Relaxed structures: F-43m AlP(100) on Fm-3m MgSe(100)

2 cells of AlP(100) on 2 of MgSe(100), with [001] along [001]; the film is strained by −0.2% and −0.2% in the plane and +0.2% along its normal. The learned potential PET-MAD placed the film on the substrate, for up to three pairs of terminations. DFT then relaxed up to 6 Å on each side of the interface, with the rest of the substrate held and the rest of the film rigid, and the same atoms of each slab alone.

The interface (14 Al, 14 Mg, 14 P and 14 Se atoms), relaxed in r2SCAN+rVV10:
56
Lattice="3.8544 3.8544 0 -3.8544 3.8544 0 0 0 50.4" pbc="T T F"
Se -1.921 5.774 7.433
Se 1.934 5.774 7.433
Mg -3.849 3.851 7.647
Mg 0.005 3.851 7.647
Mg -1.926 1.928 10.17
Mg 1.928 1.928 10.17
Se -0.002 3.852 10.277
Se -0.002 7.706 10.277
Mg 0 0 12.965
Se -1.927 1.927 12.965
Se 1.927 1.927 12.965
Mg 0 3.854 12.965
Se 0 0 15.69
Mg -1.927 1.927 15.69
Mg 1.927 1.927 15.69
Se 0 3.854 15.69
Mg 0 0 18.416
Se -1.927 1.927 18.416
Se 1.927 1.927 18.416
Mg 0 3.854 18.416
Mg -1.84 1.929 21.13
Mg 1.84 1.929 21.13
Se 0 3.925 21.145
Se 0 7.64 21.145
Se -1.77 1.929 23.84
Se 1.771 1.929 23.84
Mg 0 4.116 23.875
Mg 0 7.452 23.875
Al 0 1.929 25.788
P 0.001 4.061 26.504
P 0.001 7.507 26.504
Al -1.926 3.856 27.871
Al 1.928 3.857 27.871
P -1.917 1.929 29.255
P 1.919 1.929 29.254
Al 0.001 1.928 30.63
Al 0.001 5.783 30.619
P 0 0.001 31.997
P 0 3.856 31.997
Al -1.927 3.856 33.366
Al 1.928 3.856 33.366
P -1.927 1.928 34.735
P 1.928 1.928 34.735
Al 0 1.928 36.104
Al 0 5.783 36.104
P 0 0.001 37.473
P 0 3.856 37.473
Al 1.927 3.861 38.827
Al -1.927 3.861 38.85
P 1.93 1.951 40.204
P 1.927 5.771 40.204
Al 0.002 1.936 41.595
Al 0.001 5.792 41.6
P -3.603 3.865 43.013
P -0.255 3.862 43.01
Al 1.925 3.861 43.003

The strained slab of F-43m AlP(100) alone (14 Al and 14 P atoms), relaxed in r2SCAN+rVV10:
28
Lattice="3.8544 3.8544 0 -3.8544 3.8544 0 0 0 30.24" pbc="T T F"
Al 0.004 1.927 6.794
P 0.005 4.116 6.824
P 0.005 7.448 6.824
Al -1.922 3.855 8.249
Al 1.932 3.854 8.249
P -1.912 1.927 9.642
P 1.919 1.927 9.642
Al 0.003 1.926 11.019
Al 0.003 5.781 11.005
P -3.853 3.853 12.383
P 0.001 3.853 12.383
Al -1.926 3.853 13.752
Al 1.928 3.853 13.752
P -1.926 1.926 15.121
P -1.926 5.781 15.121
Al 0.001 1.926 16.49
Al 0.001 5.781 16.49
P -3.853 3.853 17.859
P 0.001 3.853 17.859
Al -1.926 3.859 19.236
Al 1.928 3.859 19.213
P 1.93 1.949 20.59
P 1.927 5.769 20.59
Al 0.003 1.934 21.981
Al 0.001 5.79 21.986
P -3.602 3.863 23.399
P -0.254 3.861 23.395
Al 1.926 3.858 23.389

The interface (14 Al, 14 Mg, 14 P and 14 Se atoms), relaxed in r2SCAN+rVV10:
56
Lattice="3.8544 3.8544 0 -3.8544 3.8544 0 0 0 51.84" pbc="T T F"
Se -1.921 5.774 6.545
Se 1.934 5.774 6.545
Mg -3.849 3.851 6.759
Mg 0.005 3.851 6.759
Mg -1.926 1.928 9.282
Mg 1.928 1.928 9.282
Se -0.002 3.852 9.389
Se -0.002 7.706 9.389
Mg 0 0 12.077
Se -1.927 1.927 12.077
Se 1.927 1.927 12.077
Mg 0 3.854 12.077
Se 0 0 14.802
Mg -1.927 1.927 14.802
Mg 1.927 1.927 14.802
Se 0 3.854 14.802
Mg 0 0 17.528
Se -1.927 1.927 17.528
Se 1.927 1.927 17.528
Mg 0 3.854 17.528
Se 0.001 3.868 20.203
Se 0.001 0.012 20.251
Mg -1.925 1.941 20.32
Mg 1.927 1.941 20.32
Mg 0.001 3.878 22.8
Mg 0.001 0.037 22.987
Se -1.922 1.944 23.034
Se 1.925 1.944 23.034
P 0.005 7.094 25.74
Al -2.388 3.704 27.357
Al 2.397 3.704 27.357
P -1.955 5.639 28.643
P 1.964 5.64 28.644
Al 0.005 5.609 30
Al 0.005 1.785 30.06
P 0.005 3.714 31.408
P 0.005 7.538 31.392
Al -1.922 3.701 32.772
Al 1.932 3.701 32.772
P -1.922 5.628 34.141
P 1.932 5.628 34.141
Al 0.005 1.774 35.51
Al 0.005 5.628 35.51
P 0.005 3.701 36.879
P 0.005 7.556 36.879
Al -1.922 3.701 38.248
Al 1.932 3.701 38.248
P -1.925 5.629 39.63
P 1.932 5.628 39.594
Al -0.027 1.78 40.977
Al 0.034 5.633 40.971
P -0.001 3.709 42.359
P 0.003 7.558 42.355
Al 1.931 3.222 43.631
Al -1.927 4.202 43.634
P -1.961 5.64 45.327

The strained slab of F-43m AlP(100) alone (14 Al and 14 P atoms), relaxed in r2SCAN+rVV10:
28
Lattice="3.8544 3.8544 0 -3.8544 3.8544 0 0 0 33.6" pbc="T T F"
P 0.006 7.552 6.976
Al -2.41 3.709 8.649
Al 2.423 3.709 8.649
P -1.922 5.636 9.936
P 1.935 5.636 9.936
Al 0.006 1.8 11.326
Al 0.006 5.614 11.323
P 0.006 3.708 12.704
P 0.006 7.561 12.684
Al -1.921 3.706 14.063
Al 1.933 3.706 14.063
P -1.921 5.634 15.432
P 1.933 5.634 15.432
Al 0.006 1.779 16.801
Al 0.006 5.634 16.801
P 0.006 3.706 18.17
P 0.006 7.561 18.17
Al -1.921 3.706 19.539
Al 1.933 3.706 19.539
P -1.924 5.634 20.921
P 1.933 5.633 20.885
Al -0.026 1.785 22.267
Al 0.035 5.638 22.261
P 0.004 7.563 23.645
P 0 3.714 23.65
Al 1.931 3.227 24.921
Al -1.927 4.207 24.925
P -1.96 5.646 26.617
